Relaxed crystal structures

CeCoSi (P4/nmm), relaxed in PBE:
{"group": "P4/nmm", "origin": 2, "cell": {"a": 4.004, "c": 6.838}, "sites": [["Ce", "2c", 0.25, 0.25, 0.6779], ["Co", "2a", 0.75, 0.25, 0], ["Si", "2c", 0.25, 0.25, 0.1759]]}

CeCoSi (P4/nmm), no spin, relaxed in PBE:
{"group": "P4/nmm", "origin": 2, "cell": {"a": 3.964, "c": 6.864}, "sites": [["Ce", "2c", 0.25, 0.25, 0.6714], ["Co", "2a", 0.75, 0.25, 0], ["Si", "2c", 0.25, 0.25, 0.1782]]}

CeCo2Be2 (I4/mmm), relaxed in PBE:
{"group": "I4/mmm", "cell": {"a": 3.654, "c": 9.952}, "sites": [["Ce", "2a", 0, 0, 0], ["Be", "4d", 0, 0.5, 0.25], ["Co", "4e", 0, 0, 0.3761]]}

CeCo2Be2 (I4/mmm), relaxed in PBE:
{"group": "I4/mmm", "cell": {"a": 3.937, "c": 8.49}, "sites": [["Ce", "2a", 0, 0, 0], ["Co", "4d", 0, 0.5, 0.25], ["Be", "4e", 0, 0, 0.3629]]}

Ce2Co5B2 (R-3m), relaxed in PBE:
{"group": "R-3m", "cell": {"a": 5.099, "c": 29.685}, "sites": [["Ce", "6c", 0, 0, 0.052], ["Ce", "6c", 0, 0, 0.154], ["Co", "3b", 0, 0, 0.5], ["Co", "9e", 0.5, 0, 0], ["Co", "18h", 0.4961, 0.5039, 0.096], ["B", "6c", 0, 0, 0.2832], ["B", "6c", 0, 0, 0.3819]]}

Ce2Co3Si (P63/mmc), relaxed in PBE:
{"group": "P6_3/mmc", "cell": {"a": 5.266, "c": 7.675}, "sites": [["Ce", "4f", "1/3", "2/3", 0.0621], ["Si", "2a", 0, 0, 0], ["Co", "6h", 0.8358, 0.6716, 0.25]]}

Ce2Co3Si (R-3m), relaxed in PBE:
{"group": "R-3m", "cell": {"a": 5.305, "c": 11.329}, "sites": [["Ce", "6c", 0, 0, 0.3747], ["Si", "3a", 0, 0, 0], ["Co", "9d", 0.5, 0, 0.5]]}

CeCo2Ge2 (I4/mmm), relaxed in PBE:
{"group": "I4/mmm", "cell": {"a": 4.092, "c": 9.892}, "sites": [["Ce", "2a", 0, 0, 0], ["Co", "4d", 0, 0.5, 0.25], ["Ge", "4e", 0, 0, 0.3669]]}
